Relaxed structures: amorphous SiO2/HfO2 with an oxide layer of 50% Sc and 50% Tl

Each slab has the added oxide between SiO2 below and HfO2 above. Learned potentials melted, quenched and relaxed it. DFT then relaxed only its middle, for up to 12 steps.

A slab (Hf24O104Sc4Si24Tl4), relaxed in r2SCAN:
160
Lattice="10.5 0 0 0 10.5 0 0 0 29" pbc="T T F"
O 3.835 1.949 5.314
O 5.42 7.312 5.313
O 4.566 9.791 5.396
O 7.179 9.641 5.474
O 4.214 4.76 5.561
O 2.009 0.063 5.747
O 0.617 8.298 5.804
O 9.753 10.49 5.806
O 0.619 5.64 5.94
O 2.869 7.014 5.852
Si 5.799 8.831 5.879
Si 3.579 0.453 5.957
Si 4.319 6.324 6.056
O 7.817 1.751 6.163
Si 3.627 3.347 6.16
Si 8.202 0.136 6.286
O 2.006 3.444 6.338
Si 0.658 9.84 6.302
O 9.778 3.491 6.448
Si 1.352 7.005 6.4
Si 0.667 4.243 6.77
Si 8.435 2.931 7.148
O 3.978 0.544 7.535
O 5.976 8.555 7.472
O 4.425 3.103 7.556
O 7.401 4.099 7.671
O 4.625 6.351 7.659
O 0.725 9.852 7.911
O 8.092 10.269 7.881
O 1.272 7.04 8.034
Si 4.677 1.736 8.394
O 0.771 4.534 8.369
O 8.822 2.155 8.515
Si 5.634 7.336 8.485
O 6.238 1.427 8.718
Si 7.788 0.97 8.929
O 6.863 6.361 8.935
Si 7.083 4.743 9.173
Si 1.162 5.899 9.168
Si 0.964 9.923 9.524
O 4.933 8.145 9.747
O 2.552 9.497 9.743
O 4.045 1.631 9.85
O 5.78 4.133 9.948
O 2.524 5.844 10.034
O 0.694 0.96 10.087
O 8.373 4.597 10.143
O 10.441 6.083 10.227
O 7.999 0.18 10.336
O 0.042 8.934 10.349
Si 3.775 8.942 10.623
O 0.361 3.542 10.674
Si 9.795 4.731 10.891
Tl 8.422 8.007 10.872
Si 0.162 2.018 11.21
Si 4.72 1.332 11.296
O 9.016 2.106 11.447
O 4.298 10.241 11.541
Si 5.298 4.079 11.561
Si 2.991 6.186 11.555
O 6.299 1.351 11.672
O 3.256 7.802 11.682
Si 7.869 1.021 11.752
O 4.361 5.386 11.844
O 4.34 2.781 11.973
O 6.67 4.032 12.347
O 9.757 4.991 12.518
O 0.84 1.783 12.633
O 1.819 5.82 12.612
Tl 0.584 9.286 12.819
O 8.23 0.271 13.126
Si 0.527 5.427 13.521
O 7.429 6.222 13.779
Hf 7.617 4.203 14.082
O 8.915 2.724 14.27
O 10.497 6.688 14.4
Sc 0.306 2.249 14.522
O 0.874 4.331 14.661
Tl 3.304 9.503 14.656
Si 8.023 0.127 14.78
O 8.691 9.121 14.844
O 0.802 0.354 14.973
O 5.931 3.58 14.95
O 6.495 0.524 15.083
Hf 8.475 7.085 15.124
O 3.736 1.048 15.687
Tl 4.929 6.027 15.743
O 8.583 5.066 15.887
Hf 5.491 2.022 15.993
O 8.845 0.708 16.122
Sc 10.416 9.743 16.275
Sc 0.51 5.721 16.463
O 7.144 7.496 16.529
O 9.911 7.602 16.802
O 1.357 2.461 17.262
O 2.251 6.115 17.266
O 6.953 2.455 17.442
O 1.615 9.861 17.358
Hf 2.76 1.06 17.462
O 6.155 4.891 17.585
O 4.347 2.477 17.706
Hf 8.253 4.332 17.811
O 6.906 9.749 17.826
O 10.284 4.615 17.917
Hf 8.274 8.091 18.023
Hf 8.115 0.907 18.161
O 9.552 9.825 18.395
O 8.19 6.186 18.608
O 3.995 10.494 18.678
O 9.207 2.487 18.753
O 4.612 7.52 18.88
Hf 0.655 3.027 19.032
Hf 2.855 6.232 19.105
Hf 5.533 3.117 19.179
Hf 6.11 6.142 19.203
Hf 5.506 9.52 19.26
Sc 0.972 9.671 19.265
O 4.467 4.823 19.488
O 1.601 1.118 19.56
O 6.701 1.022 19.675
O 7.13 4.257 19.749
O 1.831 4.527 19.718
O 1.871 7.92 19.709
O 7.026 8.033 19.738
O 0.482 2.736 21.361
O 5.728 2.752 21.359
O 0.486 6.239 21.362
O 5.731 6.242 21.36
O 0.479 9.745 21.355
O 5.729 9.739 21.352
O 8.261 6.239 21.549
O 3.006 9.744 21.547
O 3.006 2.746 21.559
O 8.256 2.745 21.554
O 3.009 6.243 21.555
O 8.253 9.741 21.558
Hf 1.891 0.993 21.841
Hf 7.144 0.993 21.841
Hf 1.893 4.494 21.847
Hf 7.14 4.494 21.844
Hf 1.893 7.994 21.839
Hf 7.142 7.989 21.84
Hf 4.477 2.745 22.945
Hf 9.727 2.741 22.943
Hf 4.479 6.244 22.945
Hf 9.726 6.239 22.942
Hf 4.477 9.743 22.935
Hf 9.729 9.74 22.94
O 0.52 0.988 23.315
O 5.769 0.995 23.308
O 0.52 4.489 23.317
O 5.771 4.496 23.319
O 0.521 7.996 23.309
O 5.771 7.994 23.312
O 3.33 0.992 23.366
O 8.58 0.994 23.368
O 3.329 4.497 23.376
O 8.579 4.494 23.371
O 3.33 7.997 23.366
O 8.58 7.986 23.368

A slab (Hf24O104Sc4Si24Tl4), relaxed in r2SCAN:
160
Lattice="10.5 0 0 0 10.5 0 0 0 29" pbc="T T F"
O 3.696 0.195 5.323
O 1.957 2.213 5.361
O 0.95 10.071 5.41
O 6.264 9.827 5.524
O 7.103 7.134 5.697
O 8.821 9.131 5.707
Si 2.177 0.62 5.784
O 6.562 4.452 5.791
O 9.173 5.46 5.787
O 1.336 4.87 5.878
O 0.394 7.495 6.038
O 3.919 3.954 6.136
Si 5.102 0.3 6.18
Si 2.313 3.588 6.227
Si 7.601 5.665 6.234
Si 7.304 8.705 6.152
Si 10.387 9.056 6.194
O 5.554 1.892 6.3
Si 0.138 5.901 6.388
Si 5.445 3.518 6.594
O 2.238 0.575 7.392
O 10.259 9.547 7.737
O 4.855 10.169 7.664
O 2.057 3.175 7.775
O 6.982 8.707 7.765
O 7.612 5.646 7.856
O 0.058 5.784 8.003
O 5.776 3.847 8.184
Si 1.889 1.726 8.459
Si 5.565 8.991 8.53
O 4.657 7.613 8.569
O 1.993 7.242 8.807
O 0.335 1.472 8.856
Si 6.919 4.729 8.988
Si 10.296 10.442 9.066
Si 0.8 6.286 9.313
O 8.703 0.046 9.39
Si 3.402 7.455 9.58
O 2.787 1.682 9.805
O 8.006 3.783 9.766
O 1.256 4.874 9.975
O 5.981 9.204 10.088
O 6.153 5.487 10.211
O 3.597 6.052 10.339
O 0.752 9.935 10.263
O 10.421 7.056 10.472
O 3.348 8.692 10.581
Si 8.019 0.58 10.736
O 6.589 1.305 10.727
O 4.378 3.648 10.889
Si 4.779 5.232 11.026
Si 3.205 2.588 11.126
Si 8.484 3.248 11.237
Sc 2.453 10.236 11.221
O 9.033 1.708 11.326
Si 0.866 4.412 11.453
O 9.841 4.026 11.62
Si 6.379 9.099 11.665
O 1.879 3.217 11.834
O 7.897 9.79 11.77
O 3.662 1.361 12.027
Si 10.409 6.927 12.094
O 6.591 7.578 12.208
O 7.428 3.489 12.422
O 0.952 5.706 12.44
Sc 5.68 1.505 12.487
O 4.764 5.716 12.559
O 8.935 6.587 12.617
O 5.422 9.949 12.631
O 0.392 8.132 13.048
O 2.154 9.966 13.207
Si 7.546 6.914 13.34
O 2.905 7.449 13.44
O 5.097 3.177 13.696
Si 3.81 6.154 13.802
Si 1.778 8.538 13.815
O 6.958 1.417 14.133
O 2.903 4.879 14.206
O 7.127 5.551 14.187
Tl 1.094 1.474 14.271
Hf 6.992 3.384 14.403
Tl 8.676 10.295 14.357
O 7.534 7.91 14.652
O 3.292 1.483 15.083
O 4.699 6.591 15.082
Tl 4.713 9.986 15.074
Hf 3.776 3.33 15.206
Tl 0.444 5.242 15.175
O 1.583 8.636 15.434
Sc 6.459 6.66 15.774
O 8.46 3.416 15.906
O 5.559 3.697 16.205
O 2.05 3.723 16.382
Hf 1.631 8.471 17.401
O 7.268 7.075 17.631
O 3.233 7.319 17.634
O 0.07 1.785 17.709
O 0.16 7.032 17.721
O 7.071 1.709 17.788
Hf 8.802 2.944 17.75
O 10.383 9.565 17.768
O 3.668 2.292 18.044
Hf 5.583 3.178 18.136
Sc 8.951 8.19 18.138
Hf 1.643 3.156 18.156
O 10.271 4.241 18.406
O 2.212 10.022 18.63
O 7.422 4.199 18.653
O 5.046 4.997 18.786
O 5.269 10.11 19.005
Hf 10.487 0.482 19.232
O 2.122 4.833 19.196
Hf 3.648 0.695 19.336
Hf 6.88 6.027 19.309
Hf 3.573 6.344 19.265
O 8.517 9.734 19.348
Hf 6.985 0.506 19.41
Hf 0.303 5.903 19.372
O 1.715 1.798 19.831
O 8.887 1.798 19.76
O 8.86 6.866 19.756
O 5.433 2.029 19.9
O 5.338 7.232 19.891
O 1.767 7.297 19.875
O 0.07 0.713 21.481
O 3.567 0.714 21.48
O 7.071 0.714 21.48
O 0.072 5.963 21.479
O 3.574 5.965 21.48
O 7.076 5.964 21.477
O 0.075 3.242 21.678
O 3.575 3.241 21.68
O 7.077 3.242 21.677
O 0.074 8.491 21.674
O 3.574 8.493 21.674
O 7.073 8.492 21.672
Hf 1.823 2.13 21.966
Hf 5.327 2.131 21.965
Hf 8.825 2.129 21.966
Hf 1.824 7.38 21.961
Hf 5.323 7.38 21.96
Hf 8.824 7.38 21.959
Hf 0.074 4.715 23.066
Hf 3.575 4.715 23.067
Hf 7.077 4.719 23.064
Hf 0.072 9.966 23.064
Hf 3.573 9.967 23.065
Hf 7.072 9.964 23.064
O 1.821 0.761 23.439
O 5.321 0.762 23.436
O 8.822 0.762 23.441
O 1.825 6.011 23.435
O 5.327 6.012 23.434
O 8.824 6.015 23.437
O 1.824 3.569 23.494
O 5.328 3.572 23.491
O 8.825 3.572 23.491
O 1.823 8.82 23.487
O 5.324 8.82 23.488
O 8.821 8.821 23.484

A slab (Hf24O104Sc4Si24Tl4), relaxed in r2SCAN:
160
Lattice="10.5 0 0 0 10.5 0 0 0 29" pbc="T T F"
O 6.327 1.685 5.343
O 8.274 3.358 5.261
O 5.627 4.313 5.577
O 10.084 5.055 5.67
O 4.597 10.316 5.703
O 1.891 0.118 5.801
Si 6.782 3.162 5.833
O 0.167 2.249 5.976
Si 9.652 3.538 6.117
O 1.067 7.062 6.123
O 9.02 7.674 6.143
O 9.786 10.264 6.102
O 7.184 9.766 6.205
Si 5.993 0.391 6.271
O 3.271 8.268 6.343
O 3.303 5.57 6.418
Si 3.222 9.884 6.423
Si 0.534 0.724 6.505
Si 10.114 6.482 6.481
Si 8.67 9.215 6.633
Si 4.653 4.762 6.842
Si 2.508 6.942 6.835
O 6.888 3.154 7.461
O 4.352 3.371 7.679
O 9.363 3.619 7.7
O 5.704 0.952 7.794
O 5.41 5.811 7.808
O 3.261 10.345 7.975
O 0.81 0.624 8.134
O 9.987 6.098 8.073
Si 5.638 2.513 8.268
O 8.748 9.251 8.255
O 2.224 7.022 8.427
Si 9.175 4.836 8.739
O 6.569 7.898 8.753
Si 2.168 0.381 9.024
O 7.698 5.417 9.003
Si 6.348 6.304 9.008
Si 7.61 8.987 9.364
O 2.664 1.701 9.809
Si 2.037 7.842 9.832
O 6.99 10.393 9.825
O 5.685 2.25 9.883
O 1.986 9.482 9.89
O 9.743 4.444 10.216
O 5.54 5.954 10.366
O 3.324 4.414 10.5
O 0.643 7.446 10.569
O 8.366 8.272 10.569
Tl 9.66 1.104 10.669
O 3.243 7.187 10.69
Si 6.377 1.031 10.849
Si 2.777 2.895 10.992
Si 4.035 5.8 10.994
O 1.176 3.069 11.315
O 7.529 1.782 11.64
Si 0.019 4.138 11.636
O 5.488 0.113 11.888
Si 0.389 6.983 12.09
Si 8.572 8.504 12.149
O 3.611 2.436 12.239
O 0.811 5.442 12.217
Tl 6.888 4.005 12.416
O 9.511 9.764 12.462
O 4.261 5.868 12.595
O 9.352 7.134 12.582
O 9.517 3.635 12.783
O 7.124 8.619 12.802
O 1.271 7.914 13.102
Si 5.885 9.626 13.143
O 4.675 8.522 13.307
Si 4.508 6.972 13.761
Sc 0.185 10.191 14.022
O 0.386 1.58 14.178
Tl 3.039 2.324 14.466
O 6.269 10.413 14.486
Si 1.814 7.779 14.635
O 5.685 6.388 14.674
O 3.176 6.962 14.69
Hf 9.616 3.002 14.781
O 1.721 9.313 15.176
O 8.348 4.694 15.252
O 9.525 9.765 15.527
O 0.789 7.082 15.666
Sc 7.604 0.131 15.93
O 8.292 2.02 15.942
O 0.424 3.897 15.932
Hf 6.858 5.786 16.089
O 8.253 7.154 16.169
Sc 9.839 5.764 16.255
Hf 0.409 8.841 16.933
Tl 4.25 8.191 17.414
O 6.784 9.647 17.529
O 6.246 4.339 17.572
O 6.125 1.747 17.689
O 2.88 4.35 17.795
O 6.388 6.875 17.791
O 2.688 1.776 17.852
Sc 1.103 3.133 17.869
O 9.317 4.689 17.872
O 9.987 7.243 17.91
Hf 7.919 2.906 18.106
O 1.88 9.42 18.082
O 9.518 9.722 18.057
O 9.83 2.111 18.175
Hf 4.432 2.852 18.193
Hf 8.036 8.069 18.206
Hf 6.163 0.158 19.284
Hf 2.771 0.266 19.312
Hf 6.22 5.541 19.392
Hf 9.606 0.567 19.478
Hf 2.775 5.496 19.457
Hf 9.94 5.725 19.488
O 4.426 6.546 19.455
O 4.493 1.428 19.6
O 7.788 1.437 19.555
O 1.206 6.674 19.627
O 0.914 4.077 19.725
O 8.052 6.625 19.668
O 4.467 9.431 19.695
O 4.561 4.025 19.82
O 7.729 4.005 19.816
O 1.002 0.896 19.891
O 7.798 9.31 19.878
O 2.692 5.133 21.482
O 6.194 5.137 21.483
O 9.685 5.137 21.484
O 2.692 10.381 21.477
O 6.193 10.385 21.478
O 9.684 10.386 21.478
O 2.696 2.606 21.672
O 6.197 2.608 21.678
O 9.695 2.61 21.676
O 2.695 7.855 21.674
O 6.195 7.858 21.678
O 9.694 7.858 21.676
Hf 0.946 3.721 21.964
Hf 4.446 3.722 21.964
Hf 7.945 3.726 21.967
Hf 0.945 8.97 21.96
Hf 4.447 8.971 21.961
Hf 7.944 8.975 21.964
Hf 2.695 1.134 23.06
Hf 6.196 1.135 23.064
Hf 9.694 1.136 23.062
Hf 2.695 6.385 23.064
Hf 6.196 6.386 23.068
Hf 9.693 6.387 23.067
O 0.944 5.091 23.435
O 4.445 5.09 23.437
O 7.943 5.093 23.445
O 0.943 10.34 23.43
O 4.444 10.34 23.432
O 7.943 10.342 23.44
O 0.947 2.281 23.489
O 4.445 2.281 23.49
O 7.946 2.283 23.49
O 0.946 7.533 23.49
O 4.444 7.533 23.491
O 7.946 7.534 23.492

A slab (Hf24O104Sc4Si24Tl4), relaxed in r2SCAN:
160
Lattice="10.5 0 0 0 10.5 0 0 0 29" pbc="T T F"
O 10.432 10.447 5.147
O 2.629 0.649 5.248
O 0.204 5.222 5.245
O 7.85 9.579 5.27
O 0.784 2.546 5.425
O 2.8 4.302 5.364
O 8.093 5.905 5.436
O 5.471 4.987 5.476
O 6.049 7.687 5.629
O 9.876 7.841 5.598
O 5.212 10.276 5.644
Si 1.084 0.961 5.728
Si 1.238 4.073 5.826
Si 9.383 9.387 5.84
Si 6.55 6.152 5.943
Si 9.622 6.257 5.945
O 4.524 2.376 5.96
Si 6.425 9.243 6.028
Si 4.026 0.804 6.116
Si 4.257 4.004 6.06
O 1.032 0.646 7.316
O 1.184 4.244 7.438
O 9.28 9.691 7.445
O 6.723 6.075 7.537
O 3.598 0.367 7.649
O 4.113 4.438 7.617
O 9.85 6.064 7.564
O 6.734 9.429 7.63
Si 2.177 0.593 8.438
Si 8.024 10.09 8.393
O 7.815 1.216 8.484
Si 0.467 5.274 8.458
O 5.628 2.714 8.763
O 1.324 6.679 8.846
Si 4.69 4.012 9.048
O 2.034 9.477 8.95
Si 6.306 6.503 9.07
O 5.421 7.882 9.267
Si 6.521 1.527 9.477
Si 1.416 8.126 9.629
O 2.094 1.575 9.693
O 5.47 5.256 9.673
O 5.771 0.099 9.762
O 10.414 4.605 9.766
O 8.156 9.415 9.825
O 3.506 3.676 10.059
O 7.565 6.606 10.106
O 0.046 8.749 10.243
Si 5.447 9.1 10.378
Si 2.625 2.59 10.844
O 7.119 1.905 10.947
O 9.676 2.439 10.873
O 2.265 7.663 10.937
Si 9.252 9.233 11.01
O 4.086 9.458 11.148
Si 10.343 3.879 11.202
O 1.412 3.471 11.569
Si 7.472 7.187 11.632
O 6.364 8.436 11.581
Si 8.546 1.695 11.738
O 9.108 0.137 11.841
O 8.826 8.03 12.006
Si 2.902 8.721 11.966
O 3.353 2.058 12.168
O 9.561 4.677 12.319
O 1.92 9.764 12.655
O 7.167 6.18 12.834
O 8.342 2.29 13.218
O 3.651 7.821 13.161
O 3.392 5.163 13.438
Sc 2.598 3.381 13.521
Sc 8.179 4.568 13.777
Tl 5.994 1.618 13.857
Si 2.946 6.617 14.008
O 1.4 7.025 14.25
Tl 10.363 0.797 14.364
O 0.877 3.71 14.351
O 6.352 3.926 14.37
Tl 6.491 8.22 14.395
Tl 3.115 10.319 14.488
O 3.594 3 15.293
Sc 4.855 4.635 15.342
O 8.761 6.307 15.326
O 3.758 6.486 15.441
Hf 10.454 7.383 15.614
O 9.197 3.648 15.719
O 9.463 9.156 15.661
Si 0.299 4.083 15.769
O 0.712 5.541 16.438
O 6.293 5.12 16.925
O 1.008 3.237 16.989
O 1.657 8.111 17.008
O 4.512 1.063 17.134
O 9.705 1.056 17.073
O 1.963 0.883 17.216
O 7.248 0.974 17.161
O 4.312 8.247 17.224
O 7.125 8.161 17.163
Hf 3.15 2.577 17.302
Hf 7.972 6.224 17.289
Hf 8.494 9.823 17.346
O 3.741 4.607 17.359
Hf 3.154 6.599 17.398
Hf 8.531 2.705 17.493
O 9.646 7.435 17.663
Sc 3.335 9.934 17.652
O 9.149 4.751 18.08
Hf 0.55 1.033 18.636
Hf 5.823 1.166 18.697
O 6.938 3.023 18.686
Hf 0.502 4.377 18.706
Hf 0.623 8.156 18.744
Hf 5.75 8.157 18.706
Hf 5.466 4.567 18.79
O 9.901 9.784 18.824
O 4.526 6.452 18.918
O 4.471 2.772 18.974
O 1.659 6.25 18.996
O 9.816 2.613 19.069
O 4.722 9.927 19.093
O 1.883 2.785 19.18
O 7.207 6.393 19.231
O 1.906 9.748 19.217
O 7.226 9.873 19.177
O 5.939 8.086 20.75
O 0.695 4.624 20.775
O 5.894 4.735 20.807
O 0.673 7.947 20.838
O 0.699 0.957 20.864
O 3.207 8.074 20.919
O 6.019 1.108 20.976
O 3.284 4.612 20.978
O 3.224 0.956 21.064
Hf 2.384 2.82 21.206
Hf 2.177 6.274 21.224
Hf 7.211 9.769 21.212
O 8.479 4.312 21.268
Hf 2.095 9.77 21.288
Hf 7.42 6.139 21.395
O 8.455 8.164 21.439
O 8.53 0.68 21.864
Hf 4.694 8.047 22.333
Hf 7.331 2.617 22.354
Hf 10.058 4.498 22.452
Hf 4.813 4.748 22.487
Hf 10.116 7.84 22.489
Hf 4.746 0.861 22.585
Hf 10.291 1.161 22.585
O 1.054 2.824 22.731
O 3.97 2.825 22.656
O 0.864 6.25 22.794
O 3.551 6.365 22.822
O 6.043 6.577 22.769
O 5.989 9.584 22.781
O 8.924 6.19 22.912
O 0.462 9.735 22.938
O 3.439 9.707 22.895
O 9.142 2.77 23.294
O 6.502 4.103 23.273
O 6.272 1.551 23.593

A slab (Hf24O104Sc4Si24Tl4), relaxed in r2SCAN:
160
Lattice="10.5 0 0 0 10.5 0 0 0 29" pbc="T T F"
O 8.019 7.15 5.244
O 6.321 9.27 5.349
O 5.318 6.712 5.495
O 4.869 4.063 5.636
O 8.17 0.663 5.699
Si 6.573 7.713 5.822
O 5.598 1.404 5.871
O 0.346 6.641 5.891
O 3.066 2.214 6.049
Si 6.651 0.181 6.136
O 2.818 5.676 6.142
Si 4.449 5.534 6.236
O 0.367 1.914 6.287
Si 9.285 6.987 6.282
Si 4.62 2.615 6.369
O 8.524 3.012 6.468
Si 9.27 1.555 6.564
O 1.88 10.378 6.614
Si 1.857 1.486 6.846
Si 1.638 6.504 6.893
O 9.398 8.479 6.935
O 8.886 5.684 7.165
O 2.342 7.92 7.213
O 6.735 7.722 7.441
Si 8.494 4.187 7.581
O 6.513 10.289 7.734
O 4.791 5.529 7.831
Si 1.972 9.331 7.847
O 9.37 0.597 7.887
O 4.869 2.918 7.97
Si 9.541 9.507 8.191
O 7.057 4.287 8.281
O 2.27 1.735 8.434
O 1.124 5.967 8.359
O 9.59 3.572 8.609
Si 5.484 4.293 8.626
Si 6.81 8.898 8.551
O 0.569 9.319 8.684
O 3.149 9.835 8.839
O 8.32 9.085 9.181
Si 2.955 0.79 9.571
O 5.797 8.602 9.742
Tl 7.238 1.732 9.883
Si 1.193 6.061 9.985
O 4.394 1.21 10.218
Si 9.87 3.529 10.229
O 5.292 4.28 10.203
O 0.581 4.591 10.509
O 0.153 7.256 10.472
O 2.646 6.233 10.55
O 10.305 1.999 10.723
O 2.067 0.823 10.927
O 8.559 3.861 11.06
Si 5.589 8.879 11.325
O 10.491 9.875 11.468
Si 0.598 0.873 11.595
Si 4.671 0.518 11.688
Si 10.438 8.251 11.745
O 4.08 9.474 11.662
O 6.236 10.421 11.665
Tl 3.396 4.589 11.852
Tl 6.674 4.86 12.061
O 6.12 7.698 12.217
O 9.016 7.99 12.429
O 1.103 7.8 12.787
O 4.355 1.527 12.87
O 0.67 1.302 13.184
Tl 10.103 4.872 13.173
Sc 7.537 7.766 13.612
Si 1.518 7.735 14.336
O 3.142 7.985 14.345
Si 1.071 1.722 14.726
O 8.477 6.303 14.716
Hf 4.456 1.746 14.819
O 1.116 3.341 14.904
O 5.812 7.641 14.945
O 5.805 3.167 14.95
O 1.285 6.274 15.027
O 7.808 9.244 15.102
O 2.514 1.166 15.192
Si 4.259 7.287 15.244
O 0.685 8.834 15.161
O 5.427 0.137 15.254
O 3.995 5.697 15.419
O 10.392 1.174 15.784
Sc 9.595 9.645 15.821
Sc 2.14 4.712 15.865
Si 8.54 6.234 16.286
Hf 6.155 9.217 16.261
Sc 5.446 4.406 16.355
O 3.676 3.161 16.549
O 4.255 8.109 16.712
O 7.188 5.549 16.898
O 9.056 7.679 16.948
O 9.553 5.303 17.238
O 8.962 10.463 17.609
O 4.697 0.602 17.785
O 1.818 5.66 17.807
O 1.587 0.428 17.913
Hf 10.262 1.55 17.9
O 4.71 5.691 17.94
Hf 3.115 1.816 18.011
O 1.58 8.177 18.091
O 1.236 2.974 18.181
Hf 0.017 6.939 18.241
O 6.241 3.545 18.258
Hf 3.356 7.118 18.261
O 6.618 9.035 18.344
O 8.972 2.833 18.585
Hf 7.989 4.498 18.582
O 3.457 3.255 19.425
Hf 8.436 9.74 19.382
Hf 5.108 10.07 19.404
Hf 1.687 4.441 19.477
Hf 5.047 4.565 19.503
O 9.974 8.404 19.509
O 3.633 8.614 19.51
Hf 1.585 9.697 19.463
O 10.287 0.498 19.816
O 10.473 5.622 19.798
O 3.207 0.579 19.925
O 6.844 5.533 19.921
O 6.86 0.455 20
O 3.238 5.811 19.981
O 1.558 4.559 21.588
O 5.053 4.561 21.591
O 8.563 4.563 21.591
O 1.553 9.81 21.583
O 5.063 9.812 21.584
O 8.558 9.813 21.584
O 1.562 1.839 21.772
O 5.056 1.839 21.777
O 8.559 1.839 21.777
O 1.559 7.085 21.781
O 5.058 7.087 21.779
O 8.556 7.088 21.779
Hf 3.308 0.721 22.062
Hf 6.808 0.722 22.065
Hf 10.31 0.72 22.064
Hf 3.308 5.968 22.074
Hf 6.807 5.971 22.071
Hf 10.307 5.969 22.074
Hf 1.56 3.303 23.17
Hf 5.057 3.304 23.172
Hf 8.561 3.304 23.17
Hf 1.558 8.555 23.168
Hf 5.059 8.556 23.168
Hf 8.558 8.559 23.169
O 3.304 4.595 23.547
O 6.808 4.598 23.542
O 10.312 4.597 23.548
O 3.306 9.845 23.53
O 10.307 9.849 23.539
O 6.81 9.851 23.54
O 3.308 2.151 23.597
O 6.808 2.157 23.593
O 10.312 2.154 23.59
O 3.31 7.405 23.6
O 6.806 7.408 23.597
O 10.306 7.407 23.596

A slab (Hf24O104Sc4Si24Tl4), relaxed in r2SCAN:
160
Lattice="10.5 0 0 0 10.5 0 0 0 29" pbc="T T F"
O 5.676 0.878 5.085
O 5.989 3.707 5.217
O 4.788 8.552 5.301
O 7.83 5.786 5.492
O 5.156 6.067 5.847
O -0.001 6.681 5.94
Si 5.198 10.013 5.904
Si 5.959 2.256 5.967
Si 6.423 5.077 5.993
O 2.629 6.923 5.979
Si 4.192 7.309 6.207
Si 8.938 6.659 6.347
O 8.448 8.192 6.34
O 2.158 2.069 6.361
O 1.403 4.589 6.356
O 8.978 0.225 6.575
O 7.445 2.252 6.59
O 3.774 10.405 6.573
Si 1.363 6.176 6.68
O 10.113 2.678 6.883
O 6.44 9.789 6.925
Si 1.163 3.161 7.043
O 4.737 2.256 7.067
Si 8.029 9.513 7.133
Si 3.377 1.341 7.157
Si 8.837 1.728 7.188
O 6.666 4.734 7.587
O 4.245 7.67 7.804
O 8.926 6.031 7.858
O 1.363 6.406 8.307
O 6.693 7.176 8.428
Si 7.486 5.762 8.541
O 1.645 3.34 8.598
O 2.813 1.052 8.654
O 8.263 9.516 8.743
O 8.643 1.626 8.795
Si 5.213 7.354 9.045
Si 2.261 2.223 9.641
Si 8.501 0.251 9.719
Si 1.201 7.055 9.755
O 1.649 8.649 9.946
O 5.287 8.795 9.908
O 4.941 6.022 9.975
O 7.399 5.297 10.096
O 10.137 7.46 10.185
Tl 9.593 3.847 10.407
O 9.875 10.299 10.441
O 3.462 2.838 10.499
O 7.202 0.277 10.635
O 1.133 1.756 10.674
Si 0.207 8.951 10.716
O 1.933 6.039 10.77
Si 5.954 5.069 10.889
O 5.789 3.457 10.966
Si 5.833 9.916 11.024
O 4.88 0.759 11.279
Si 4.649 2.366 11.502
Si 0.792 2.304 12.218
O 1.352 3.856 12.155
Si 1.734 5.412 12.273
O 0.364 8.851 12.307
O 6.19 9.044 12.31
O 9.702 2.335 12.378
O 6.002 5.618 12.419
O 0.421 6.159 12.848
O 4.359 2.736 13.069
Sc 6.91 7.434 13.095
O 3.04 5.59 13.194
O 1.554 1.452 13.317
Si 10.419 7.635 13.312
O 8.825 7.585 13.415
Sc 4.578 4.643 13.885
O 3.48 9.668 14.071
Tl 9.358 0.59 14.182
Sc 3.07 1.032 14.503
O 0.703 7.988 14.657
O 6.335 7.156 14.91
Hf 2.463 8.643 15.358
O 6.246 9.752 15.516
O 4.784 1.482 15.837
O 4.353 4.617 15.838
Tl 0.48 4.08 15.94
O 1.737 10.364 15.857
Si 5.908 8.239 16.025
O 2.311 2.34 16.085
O 7.405 1.555 16.279
O 4.324 7.98 16.305
Si 6.079 0.631 16.374
Tl 9.199 7.13 16.48
O 1.971 7.234 16.87
Hf 3.997 2.956 17.129
O 10.014 1.873 17.193
Sc 3.679 6.236 17.338
Hf 1.271 0.992 17.442
O 6.771 8.003 17.399
O 5.789 0.213 17.91
Hf 8.171 2.41 17.934
O 2.838 4.468 17.899
O 8.968 4.244 17.972
O 10.285 9.421 18.025
O 6.014 3.198 18.132
O 2.461 9.76 18.434
O 2.861 1.883 18.499
Hf 1.261 7.988 18.644
O 5.256 6.042 18.732
O 10.358 6.571 18.953
O 2.715 6.696 19.342
Hf 6.463 7.604 19.303
O 8.077 0.96 19.363
O 0.708 1.006 19.634
Hf 6.148 4.471 19.702
Hf 9.444 5.028 19.742
Hf 2.552 4.816 19.844
Hf 9.683 10.174 19.762
Hf 6.116 0.128 19.868
O 7.609 6.068 19.871
Hf 2.691 0.447 19.968
O 5.038 8.839 20.053
O 0.774 4.027 20.246
O 7.809 8.985 20.208
O 7.893 3.533 20.273
O 4.31 3.9 20.34
O 4.529 1.08 20.375
O 0.794 8.914 20.413
O 2.636 4.896 21.953
O 6.133 4.899 21.953
O 9.627 4.9 21.954
O 2.635 10.146 21.954
O 6.134 10.149 21.955
O 9.627 10.151 21.955
O 2.639 2.37 22.145
O 2.64 7.62 22.146
O 6.139 2.372 22.151
O 9.639 2.374 22.151
O 6.14 7.623 22.151
O 9.638 7.624 22.151
Hf 0.889 3.486 22.437
Hf 4.389 3.487 22.438
Hf 7.888 3.49 22.44
Hf 0.89 8.736 22.438
Hf 4.39 8.737 22.439
Hf 7.888 8.74 22.442
Hf 2.639 0.901 23.538
Hf 6.139 0.902 23.541
Hf 9.638 0.904 23.54
Hf 2.64 6.15 23.536
Hf 6.139 6.15 23.539
Hf 9.638 6.153 23.539
O 0.886 4.857 23.906
O 4.389 4.856 23.909
O 7.884 4.86 23.912
O 0.886 10.107 23.907
O 4.39 10.107 23.91
O 7.884 10.111 23.915
O 0.892 2.048 23.964
O 4.387 2.049 23.965
O 7.89 2.052 23.966
O 0.891 7.298 23.963
O 4.388 7.298 23.965
O 7.89 7.301 23.967
